Relaxed structures from a DFT study of one W atom on free-standing pristine monolayer 1H-NbS2

They can include metastable forms and reference structures, such as a clean host or a free molecule. Learned potentials proposed many of the starting structures, and made any amorphous part.

A slab (16 Nb, 32 S and 1 W atoms, net moment 3 μB), relaxed in rev-vdW-DF2:
49
Lattice="13.3287 0 0 -6.6643 11.543 0 0 0 17" pbc="T T F"
S 6.66 3.848 6.582
S 4.982 0.941 6.663
S 8.336 0.942 6.658
S -0.004 3.828 6.711
S 3.307 3.847 6.663
S 10.017 3.852 6.657
S -1.672 6.726 6.705
S 1.672 6.733 6.72
S 4.983 6.751 6.66
S 8.343 6.754 6.659
S -3.351 9.63 6.707
S 0.005 9.63 6.708
S 3.348 9.633 6.713
S 1.632 0.945 6.772
S 11.687 0.948 6.767
S 6.663 9.653 6.77
Nb 3.379 1.951 8.234
Nb 6.661 1.984 8.186
Nb 9.933 1.96 8.23
Nb 5.041 4.782 8.188
Nb 8.276 4.779 8.184
Nb 6.665 7.632 8.229
Nb 0.001 1.966 8.334
Nb -1.659 4.784 8.261
Nb 1.657 4.779 8.264
Nb -3.348 7.722 8.26
Nb -0.018 7.706 8.269
Nb 3.359 7.718 8.265
Nb -4.952 10.555 8.338
Nb -1.697 10.582 8.262
Nb 1.694 10.592 8.264
Nb 4.972 10.566 8.33
S 5.052 0.978 9.784
S 8.267 0.983 9.787
S 6.664 3.847 9.789
S 3.373 3.886 9.789
S 9.948 3.894 9.784
S -1.678 6.723 9.817
S 1.674 6.732 9.808
S 4.986 6.675 9.789
S 8.345 6.675 9.781
S 0.005 9.634 9.818
S -0.003 3.883 9.877
S -3.3 9.6 9.882
S 3.307 9.608 9.877
S 1.884 1.081 9.966
S 11.419 1.113 9.956
S 6.678 9.351 9.961
W 13.299 -0.001 10.418

A slab (16 Nb, 32 S and 1 W atoms, net moment 2 μB), relaxed in rev-vdW-DF2:
49
Lattice="13.3287 0 0 -6.6643 11.543 0 0 0 17" pbc="T T F"
S 2.057 0.736 6.564
S 11.391 0.865 6.751
S -0.052 4.131 6.751
S 8.288 0.99 6.935
S 3.31 3.829 6.939
S 9.971 3.862 6.934
S 5.008 6.728 6.929
S -1.711 6.756 6.935
S 6.669 9.648 6.939
S 5.021 0.989 6.969
S 6.637 3.861 6.959
S 1.683 6.737 6.974
S 8.306 6.75 6.959
S -3.345 9.585 6.969
S -0.002 9.62 6.988
S 3.337 9.602 6.974
Nb 0.123 1.852 7.223
Nb 3.263 1.843 8.502
Nb 6.667 1.945 8.526
Nb 9.94 1.93 8.495
Nb 1.646 4.756 8.494
Nb 4.968 4.827 8.511
Nb 8.304 4.825 8.514
Nb -1.7 4.855 8.495
Nb -0.029 7.648 8.516
Nb -3.349 7.682 8.526
Nb 3.381 7.667 8.52
Nb 6.635 7.713 8.511
Nb -1.703 10.602 8.519
Nb 1.692 10.629 8.516
Nb 5.035 10.625 8.494
Nb -4.963 10.681 8.502
W 0.129 1.849 9.727
S 0.001 9.618 10.047
S 4.998 0.994 10.068
S 8.313 0.992 10.096
S 3.302 3.83 10.061
S 6.635 3.869 10.076
S 9.98 3.857 10.068
S -1.701 6.733 10.096
S 1.678 6.718 10.051
S 5.012 6.726 10.099
S 8.297 6.748 10.077
S -3.36 9.603 10.068
S 3.351 9.616 10.051
S 6.665 9.654 10.061
S 11.455 0.906 10.225
S -0.055 4.055 10.225
S 1.995 0.772 10.436

A slab (16 Nb, 32 S and 1 W atoms, net moment 2 μB), relaxed in rev-vdW-DF2:
49
Lattice="13.3287 0 0 -6.6643 11.543 0 0 0 17" pbc="T T F"
S -2.944 9.434 6.567
S 1.616 1.287 6.752
S 6.392 9.558 6.752
S 4.977 0.983 6.939
S 11.638 1.015 6.934
S -0.044 3.91 6.934
S 6.674 3.881 6.927
S 8.336 6.8 6.939
S 3.29 9.685 6.934
S 8.304 1.014 6.958
S 3.349 3.893 6.973
S 9.972 3.903 6.958
S -1.678 6.739 6.969
S 1.664 6.774 6.986
S 5.001 6.755 6.973
S 0.023 9.686 6.969
Nb -4.879 10.551 7.224
Nb 3.316 1.913 8.494
Nb -0.034 2.009 8.495
Nb 6.636 1.982 8.511
Nb 9.97 1.978 8.514
Nb -1.683 4.835 8.525
Nb 1.637 4.803 8.515
Nb 5.048 4.82 8.519
Nb 8.3 4.864 8.511
Nb -3.298 7.833 8.502
Nb -0.037 7.756 8.519
Nb 3.357 7.782 8.515
Nb 6.699 7.773 8.494
Nb -1.734 10.541 8.502
Nb 1.669 10.642 8.526
Nb 4.941 10.626 8.495
W -4.873 10.548 9.728
S 1.667 6.772 10.047
S 4.969 0.983 10.061
S 8.302 1.022 10.076
S 11.647 1.01 10.068
S -0.034 3.888 10.095
S 3.344 3.874 10.051
S 6.677 3.879 10.1
S 9.964 3.901 10.076
S -1.693 6.756 10.068
S 5.016 6.769 10.051
S 8.331 6.806 10.061
S 0 9.69 10.068
S 3.315 9.687 10.096
S 1.614 1.212 10.224
S 6.456 9.598 10.224
S -3.006 9.47 10.433

A slab (16 Nb, 32 S and 1 W atoms, net moment 2 μB), relaxed in rev-vdW-DF2:
49
Lattice="13.3287 0 0 -6.6643 11.543 0 0 0 17" pbc="T T F"
S 6.659 9.546 6.241
S 1.67 1.007 6.304
S 4.992 0.991 6.346
S 8.325 0.992 6.343
S 11.653 1.01 6.31
S 3.352 3.876 6.341
S 9.971 3.876 6.344
S -3.283 9.605 6.283
S 3.278 9.606 6.284
S 0.001 9.657 6.314
S 0 3.878 6.358
S 6.657 3.91 6.37
S -1.67 6.74 6.393
S 1.668 6.74 6.394
S 5.077 6.805 6.491
S 8.246 6.808 6.498
Nb -5.042 10.576 7.735
Nb 5.035 10.577 7.739
Nb 0.004 1.933 7.89
Nb 3.341 1.965 7.902
Nb 6.663 1.968 7.905
Nb 9.98 1.963 7.902
Nb -1.692 4.78 7.924
Nb 1.697 4.784 7.927
Nb -3.348 7.754 7.949
Nb -0.003 7.752 7.924
Nb 3.36 7.758 7.948
Nb -1.665 10.567 7.88
Nb 1.672 10.581 7.881
Nb 4.989 4.815 7.955
Nb 8.331 4.809 7.954
Nb 6.663 7.88 8.154
S 4.995 0.971 9.443
S 8.323 0.972 9.447
S -3.393 9.67 9.432
S 3.383 9.67 9.434
S 1.671 0.937 9.515
S 11.659 0.937 9.513
S 0 3.819 9.475
S 3.331 3.837 9.512
S 9.994 3.838 9.508
S 6.659 3.854 9.509
S -1.651 6.733 9.474
S 1.647 6.736 9.473
S 4.93 6.707 9.54
S 8.391 6.704 9.537
S 0 9.671 9.484
W 6.664 10.802 9.826
S 6.656 8.833 10.759

A slab (16 Nb, 32 S and 1 W atoms, net moment 2 μB), relaxed in rev-vdW-DF2:
49
Lattice="13.3287 0 0 -6.6643 11.543 0 0 0 17" pbc="T T F"
S 1.718 1.183 6.213
S 11.607 1.186 6.207
S -3.197 9.481 6.291
S 3.191 9.486 6.288
S 5.024 1.057 6.39
S 8.296 1.064 6.383
S -0.001 3.913 6.401
S -1.693 6.712 6.445
S 1.685 6.712 6.446
S 0.001 9.6 6.36
S 3.393 3.932 6.496
S 9.929 3.933 6.497
S 6.662 3.93 6.551
S 5.105 6.794 6.713
S 8.219 6.796 6.711
S 6.664 9.548 7.152
Nb -4.689 10.835 7.591
Nb 4.688 10.838 7.585
Nb -0.002 1.968 7.884
Nb -1.621 10.65 7.891
Nb 1.617 10.659 7.886
Nb 6.664 1.931 8.031
Nb 3.362 1.959 7.979
Nb 9.965 1.955 7.976
Nb -1.65 4.782 8.023
Nb 1.648 4.787 8.024
Nb -0.004 7.667 7.963
Nb -3.284 7.683 8.055
Nb 3.287 7.688 8.052
Nb 5.005 4.791 8.162
Nb 8.312 4.793 8.161
Nb 6.663 7.613 8.575
S -3.338 9.69 9.423
S 3.334 9.693 9.417
W 6.66 10.619 9.389
S 1.575 0.88 9.529
S 11.746 0.882 9.525
S 4.978 0.953 9.542
S 8.346 0.956 9.544
S 0.004 9.637 9.471
S -0.001 3.777 9.552
S 3.276 3.797 9.623
S 10.046 3.796 9.619
S -1.623 6.725 9.59
S 1.616 6.727 9.587
S 6.662 3.796 9.693
S 4.783 6.665 9.794
S 8.539 6.662 9.797
S 6.66 8.897 10.793

A slab (16 Nb, 32 S and 1 W atoms, net moment 2 μB), relaxed in rev-vdW-DF2:
49
Lattice="13.3287 0 0 -6.6643 11.543 0 0 0 17" pbc="T T F"
S 3.422 8.766 6.121
S 1.518 6.636 7.181
S 5.258 6.638 7.195
S 11.551 0.839 7.336
S -0.005 3.785 7.33
S 3.392 3.801 7.293
S 1.728 0.97 7.392
S 6.74 3.828 7.421
S 10.01 3.766 7.424
S -1.635 6.726 7.37
S 8.42 6.731 7.389
S 6.719 9.703 7.433
S 5.08 0.98 7.456
S -3.234 9.654 7.477
Nb 3.132 10.57 7.465
S 8.331 0.966 7.628
S 0.29 9.727 7.608
Nb 3.378 7.6 8.415
Nb 1.727 4.767 8.808
Nb 0.014 1.875 8.912
Nb -1.642 4.762 8.924
Nb 5.006 4.822 8.868
Nb 0.017 7.687 8.903
Nb 6.735 7.736 8.891
Nb 3.374 1.946 8.952
Nb 8.419 4.816 8.985
Nb -3.27 7.687 8.983
Nb -4.95 10.644 9.023
Nb 6.641 2.018 9.088
Nb 10.067 1.961 9.103
Nb -1.604 10.667 9.059
W 5.327 10.775 9.11
Nb 1.369 10.893 9.62
S 3.389 9.606 9.793
S 1.817 6.784 10.266
S 4.943 6.836 10.284
S 0.082 3.864 10.432
S 1.709 1.045 10.529
S 3.345 3.92 10.458
S 6.64 4 10.539
S -1.587 6.698 10.499
S 8.344 6.774 10.514
S 4.984 1.024 10.617
S 11.781 1.006 10.647
S 10.071 3.91 10.584
S -3.29 9.633 10.555
S 6.76 9.571 10.587
S -0.116 9.452 10.742
S 8.359 1.281 10.879

A slab (16 Nb, 32 S and 1 W atoms, net moment 2 μB), relaxed in rev-vdW-DF2:
49
Lattice="13.3287 0 0 -6.6643 11.543 0 0 0 17" pbc="T T F"
S 1.705 0.944 6.311
S 11.594 1.001 6.25
S 3.355 3.831 6.346
S 0.013 3.903 6.29
S 1.696 6.715 6.321
S 5.024 6.721 6.347
S 3.291 9.58 6.29
S 6.699 9.594 6.31
S 5.023 0.97 6.352
S 6.707 3.823 6.383
S -1.662 6.73 6.402
S 8.335 6.708 6.352
S -3.311 9.606 6.371
S 0.005 9.617 6.402
S 8.428 0.999 6.504
S 10.013 3.744 6.503
Nb -0.023 1.895 7.744
Nb 5.012 10.614 7.744
Nb 3.358 1.919 7.91
Nb 1.668 4.807 7.89
Nb 5.014 4.799 7.916
Nb -3.364 7.677 7.934
Nb 0.061 7.661 7.932
Nb 3.335 7.694 7.89
Nb 6.682 7.676 7.91
Nb -4.988 10.574 7.898
Nb -1.666 10.617 7.934
Nb 6.659 1.92 7.96
Nb -1.622 4.75 7.955
Nb 8.331 4.816 7.96
Nb 1.739 10.572 7.956
Nb 10.163 1.827 8.163
S 0.018 3.776 9.442
S 3.403 9.639 9.442
S 8.264 0.923 9.542
S 1.643 0.978 9.527
S 4.98 0.97 9.514
S 3.339 3.843 9.461
S 6.661 3.85 9.51
S 9.997 3.923 9.542
S -1.656 6.746 9.479
S 1.709 6.708 9.494
S 5.006 6.73 9.461
S 8.315 6.744 9.513
S -3.361 9.635 9.479
S -0.007 9.604 9.48
S 6.638 9.631 9.527
W 12.679 0.375 9.83
S 10.967 1.364 10.75

A slab (16 Nb, 32 S and 1 W atoms, net moment 2 μB), relaxed in rev-vdW-DF2:
49
Lattice="13.3287 0 0 -6.6643 11.543 0 0 0 17" pbc="T T F"
S 1.876 0.902 6.211
S 6.823 9.465 6.208
S -0.049 4.031 6.283
S 3.148 9.569 6.281
S 3.436 3.831 6.38
S -1.699 6.721 6.439
S 1.65 6.743 6.364
S 5.064 6.651 6.378
S -3.283 9.591 6.388
S -0.007 9.654 6.439
S 5.1 0.976 6.497
S 6.736 3.805 6.53
S 8.37 6.636 6.496
S 8.43 1.029 6.71
S 9.988 3.727 6.71
S 11.597 0.999 7.152
Nb 0.369 2.065 7.598
Nb 5.061 10.189 7.592
Nb 1.746 4.796 7.881
Nb 3.385 7.632 7.881
Nb -4.964 10.561 7.879
Nb 3.368 1.945 7.972
Nb -1.649 4.846 8.049
Nb 5.019 4.797 8.023
Nb -3.339 7.729 8.014
Nb -0.027 7.711 7.954
Nb 6.664 7.651 7.97
Nb 1.642 10.547 8.048
Nb -1.699 10.57 8.014
Nb 6.65 1.96 8.157
Nb 8.292 4.803 8.157
Nb 9.921 1.967 8.567
W 12.519 0.463 9.393
S 0.059 3.811 9.424
S 3.394 9.589 9.421
S 1.55 0.923 9.527
S 3.32 3.844 9.538
S 1.681 6.725 9.454
S 4.996 6.745 9.538
S -3.398 9.657 9.547
S 6.639 9.734 9.523
S 4.925 0.939 9.608
S -1.654 6.777 9.578
S 8.313 6.808 9.607
S -0.032 9.587 9.578
S 6.616 3.875 9.703
S 8.156 0.815 9.786
S 10.036 4.073 9.786
S 11.027 1.33 10.792

A slab (16 Nb, 32 S and 1 W atoms, net moment 2 μB), relaxed in rev-vdW-DF2:
49
Lattice="13.3287 0 0 -6.6643 11.543 0 0 0 17" pbc="T T F"
S 1.872 0.785 6.343
S 11.488 0.908 6.509
S 6.601 9.414 6.507
S -3.244 9.462 6.557
S 5.022 0.979 6.655
S 4.946 6.587 6.749
S 8.28 6.565 6.687
S 0.029 9.592 6.682
S 3.316 9.582 6.673
S 8.342 1.014 6.763
S 6.597 3.839 6.828
S 3.203 3.893 6.788
S -1.627 6.605 6.83
S 1.629 6.71 6.773
S 10.079 3.851 6.894
S -0.006 3.698 7.467
W 0.121 1.292 7.706
Nb -5.03 10.354 8.004
Nb 5.099 10.517 8.129
Nb 3.312 1.885 8.189
Nb -3.412 7.617 8.204
Nb 6.631 7.622 8.22
Nb -1.685 10.579 8.168
Nb 6.615 1.897 8.325
Nb 10.043 1.918 8.347
Nb 0.011 7.73 8.308
Nb 3.354 7.7 8.275
Nb 1.686 10.581 8.253
Nb 4.865 4.737 8.394
Nb 8.311 4.78 8.382
Nb 1.747 4.984 8.529
Nb -1.754 4.878 8.653
S 1.71 0.638 9.602
S 11.931 1.057 9.713
S 6.688 9.545 9.725
S -3.383 9.586 9.68
S 4.916 0.902 9.794
Nb 0.636 2.761 9.778
S 8.28 6.723 9.848
S -0.028 9.696 9.803
S 3.416 9.699 9.771
S 8.349 0.963 9.851
S 6.59 3.802 9.91
S 4.993 6.713 9.86
S -1.757 7.003 9.901
S 9.912 3.78 10.032
S 1.73 6.947 9.959
S 3.112 3.603 10.074
S -0.244 4.695 10.657

A slab (16 Nb, 32 S and 1 W atoms, net moment 2 μB), relaxed in rev-vdW-DF2:
49
Lattice="13.3287 0 0 -6.6643 11.543 0 0 0 17" pbc="T T F"
S 1.997 0.756 6.563
S 11.454 0.891 6.775
S -0.055 4.038 6.777
S 4.999 0.978 6.932
S 8.313 0.976 6.904
S 3.301 3.814 6.939
S 9.98 3.841 6.932
S 6.635 3.854 6.924
S -1.7 6.718 6.905
S 1.678 6.702 6.949
S 5.012 6.71 6.901
S 8.297 6.733 6.923
S -3.359 9.587 6.932
S 3.352 9.601 6.949
S 6.664 9.64 6.939
S 0.002 9.602 6.953
W 0.13 1.831 7.273
Nb 3.264 1.827 8.498
Nb 6.667 1.93 8.474
Nb 9.938 1.915 8.505
Nb 1.647 4.741 8.507
Nb -1.701 4.84 8.505
Nb 4.968 4.811 8.489
Nb 8.303 4.81 8.486
Nb -0.028 7.632 8.485
Nb -3.35 7.666 8.474
Nb 3.382 7.651 8.481
Nb 6.634 7.698 8.489
Nb -1.702 10.586 8.481
Nb 1.693 10.614 8.485
Nb 5.034 10.609 8.506
Nb -4.963 10.665 8.498
Nb 0.125 1.835 9.777
S 5.022 0.974 10.031
S 6.637 3.846 10.041
S 1.684 6.722 10.027
S 8.305 6.735 10.042
S -3.344 9.57 10.03
S -0.001 9.604 10.013
S 3.337 9.586 10.027
S 8.288 0.974 10.066
S 3.309 3.813 10.061
S 9.97 3.847 10.067
S -1.711 6.74 10.066
S 5.008 6.712 10.072
S 6.669 9.633 10.061
S 11.391 0.851 10.249
S -0.053 4.113 10.248
S 2.059 0.72 10.437

A slab (16 Nb, 32 S and 1 W atoms, net moment 2 μB), relaxed in rev-vdW-DF2:
49
Lattice="13.3287 0 0 -6.6643 11.543 0 0 0 17" pbc="T T F"
S 4.961 1.286 6.121
S 0.108 9.453 6.259
S 1.542 1.007 6.361
S 8.346 1.027 6.39
S 3.252 3.915 6.425
S 6.56 9.58 6.418
S 11.614 1.049 6.477
S 9.98 3.922 6.543
S 6.681 4.003 6.468
S 1.586 6.704 6.508
S 4.974 6.782 6.493
S 3.285 9.641 6.452
S -0.089 3.865 6.574
S -1.827 6.79 6.73
S 8.372 6.838 6.717
S -3.397 9.618 7.208
Nb -1.371 10.899 7.379
Nb 3.253 1.969 7.902
Nb 6.686 2.014 7.914
Nb 1.592 10.666 7.949
W -5.337 10.774 7.901
Nb 4.915 4.827 8.021
Nb 3.266 7.698 8.025
Nb 4.94 10.647 7.985
Nb -0.014 1.874 8.094
Nb 9.95 1.953 8.056
Nb 1.633 4.764 8.082
Nb 8.319 4.828 8.136
Nb -0.026 7.686 8.098
Nb 6.59 7.749 8.116
Nb -1.739 4.775 8.192
Nb -3.388 7.605 8.575
S 4.991 0.973 9.374
S -0.302 9.729 9.396
S 8.246 0.985 9.548
S 3.23 9.664 9.533
Nb -3.131 10.574 9.537
S 11.594 0.978 9.616
S 3.314 3.771 9.579
S 6.583 3.831 9.579
S 1.627 6.732 9.633
S 4.899 6.74 9.619
S 6.599 9.712 9.578
S 1.775 0.843 9.671
S -0.004 3.79 9.673
S 9.935 3.806 9.712
S -1.532 6.643 9.819
S 8.065 6.644 9.805
S -3.436 8.771 10.878

A slab (16 Nb, 32 S and 1 W atoms, net moment 2 μB), relaxed in rev-vdW-DF2:
49
Lattice="13.3287 0 0 -6.6643 11.543 0 0 0 17" pbc="T T F"
W 13.312 0.005 6.582
S 1.905 1.067 7.036
S 11.421 1.096 7.046
S 6.688 9.352 7.036
S 0.008 3.866 7.123
S -3.288 9.588 7.118
S 3.315 9.595 7.123
S 5.064 0.966 7.218
S 8.276 0.971 7.215
S 6.674 3.836 7.211
S 3.386 3.875 7.211
S 9.957 3.882 7.214
S -1.666 6.71 7.182
S 1.684 6.718 7.191
S 4.996 6.665 7.211
S 8.355 6.665 7.217
S 0.015 9.623 7.182
Nb 0.012 1.947 8.669
Nb -1.649 4.77 8.737
Nb 1.669 4.765 8.735
Nb -3.337 7.71 8.739
Nb -0.008 7.695 8.731
Nb 3.367 7.707 8.735
Nb -4.94 10.542 8.662
Nb -1.686 10.57 8.74
Nb 1.704 10.578 8.738
Nb 4.979 10.551 8.669
Nb 3.393 1.941 8.769
Nb 6.672 1.974 8.816
Nb 9.941 1.95 8.772
Nb 5.053 4.772 8.812
Nb 8.286 4.77 8.815
Nb 6.675 7.626 8.767
S 1.644 0.934 10.23
S 11.696 0.936 10.233
S 6.673 9.643 10.229
S 4.994 0.929 10.339
S 8.346 0.93 10.344
S 0.006 3.816 10.288
S 3.318 3.838 10.339
S 10.028 3.842 10.343
S -1.661 6.713 10.293
S 1.682 6.719 10.28
S 4.995 6.742 10.338
S 8.352 6.745 10.338
S -3.341 9.618 10.294
S 0.015 9.617 10.294
S 3.358 9.621 10.288
S 6.671 3.839 10.418

A slab (16 Nb, 32 S and 1 W atoms, net moment 2 μB), relaxed in rev-vdW-DF2:
49
Lattice="13.3287 0 0 -6.6643 11.543 0 0 0 17" pbc="T T F"
S 6.991 9.43 6.568
S 11.61 1.172 6.776
S 3.124 9.559 6.776
S 1.637 0.944 6.939
S 4.97 0.983 6.923
S 8.315 0.971 6.932
S 0.012 3.834 6.948
S 3.345 3.84 6.9
S 9.963 3.848 6.905
S 6.631 3.862 6.923
S 1.684 6.73 6.948
S 8.303 6.717 6.933
S 4.999 6.768 6.939
S -0.017 9.648 6.905
S -3.332 9.651 6.932
S -1.665 6.733 6.953
W 5.124 10.508 7.272
Nb -0.017 1.874 8.506
Nb 3.304 1.942 8.489
Nb 6.637 1.939 8.486
Nb 9.963 1.969 8.505
Nb -1.694 4.764 8.485
Nb 1.716 4.781 8.481
Nb 4.968 4.825 8.489
Nb 8.313 4.796 8.474
Nb -3.369 7.716 8.481
Nb 0.025 7.742 8.485
Nb 3.367 7.735 8.506
Nb 6.699 7.794 8.498
Nb -5.066 10.502 8.498
Nb -1.663 10.603 8.474
Nb 1.61 10.588 8.505
Nb 5.118 10.512 9.776
S 4.972 0.975 10.042
S 0.018 3.853 10.027
S 6.64 3.864 10.042
S -1.668 6.734 10.014
S 1.67 6.715 10.027
S 8.318 6.699 10.031
S -3.309 9.647 10.031
S 1.645 0.944 10.061
S 8.305 0.976 10.066
S 3.342 3.842 10.072
S 9.952 3.87 10.065
S 5.003 6.761 10.061
S -0.041 9.646 10.065
S 11.613 1.247 10.249
S 3.06 9.52 10.249
S 7.053 9.395 10.432

A slab (16 Nb, 32 S and 1 W atoms, net moment 2 μB), relaxed in rev-vdW-DF2:
49
Lattice="13.3287 0 0 -6.6643 11.543 0 0 0 17" pbc="T T F"
S 3.259 9.093 6.204
S 6.646 9.228 6.331
S 11.739 1.097 6.927
S 5.038 6.543 6.889
S 1.47 6.675 7.109
S 8.517 6.727 7.12
S 3.318 3.742 7.192
S 6.725 3.737 7.192
S 10.007 3.836 7.174
S 0.032 3.853 7.177
S -1.655 6.814 7.27
S 5.013 0.921 7.434
S 8.438 0.745 7.533
S 1.577 0.757 7.459
S -3.339 9.73 7.59
S 0.084 9.714 7.644
Nb 3.632 10.725 7.698
W 6.408 10.77 7.879
Nb 3.332 7.584 8.305
Nb 6.677 7.64 8.384
Nb 1.704 4.779 8.74
Nb 5.02 4.796 8.651
Nb 8.328 4.803 8.731
Nb -0.021 2.113 8.83
Nb 10.093 2.11 8.842
Nb -1.649 4.821 8.752
Nb 3.351 1.996 8.921
Nb 6.703 1.982 8.914
Nb -3.289 7.685 8.896
Nb -0.022 7.651 8.909
Nb -1.635 10.679 9.121
Nb -4.628 10.857 9.507
Nb 1.303 10.83 9.616
S 11.695 0.465 9.804
S 3.289 9.553 9.75
S 6.734 9.571 9.867
S 4.999 6.846 10
S 1.839 6.779 10.201
S 8.197 6.788 10.218
S 3.4 3.985 10.341
S 6.653 3.978 10.332
S 0.002 3.939 10.377
S 10.032 3.944 10.368
S -1.661 6.652 10.427
S 5.029 1.113 10.553
S 1.667 1.286 10.686
S 8.42 1.299 10.7
S -3.188 9.438 10.733
S -0.114 9.407 10.796

A slab (16 Nb and 32 S atoms), relaxed in rev-vdW-DF2:
48
Lattice="13.3287 0 0 -6.6643 11.543 0 0 0 17" pbc="T T F"
S 1.654 0.969 6.948
S 5.001 0.959 6.924
S 8.325 0.964 6.918
S 11.647 0.974 6.941
S 6.668 3.842 6.926
S 9.995 3.848 6.93
S -0.018 3.855 6.941
S -1.671 6.737 6.919
S 1.649 6.744 6.937
S 4.987 6.74 6.945
S 8.337 6.733 6.926
S -3.329 9.618 6.924
S -0.004 9.621 6.925
S 3.314 9.628 6.937
S 3.321 3.852 6.954
S 6.655 9.626 6.953
Nb -0.008 1.928 8.503
Nb 3.367 1.897 8.502
Nb 6.67 1.914 8.5
Nb 9.959 1.932 8.501
Nb -1.692 4.838 8.501
Nb 1.654 4.822 8.501
Nb 5.038 4.795 8.5
Nb 8.328 4.811 8.499
Nb -3.321 7.695 8.5
Nb -0.032 7.711 8.5
Nb 3.323 7.7 8.5
Nb 6.697 7.668 8.5
Nb -4.958 10.564 8.502
Nb -1.663 10.579 8.5
Nb 1.636 10.6 8.5
Nb 4.981 10.585 8.501
S 3.322 3.853 10.048
S 6.655 9.626 10.048
S 1.655 0.969 10.057
S 5.002 0.959 10.077
S 8.325 0.964 10.082
S 11.645 0.973 10.063
S 6.669 3.842 10.073
S 9.994 3.849 10.07
S -0.018 3.856 10.063
S -1.671 6.737 10.082
S 1.649 6.745 10.063
S 4.986 6.74 10.054
S 8.338 6.733 10.073
S -3.328 9.617 10.077
S -0.004 9.621 10.075
S 3.314 9.628 10.063
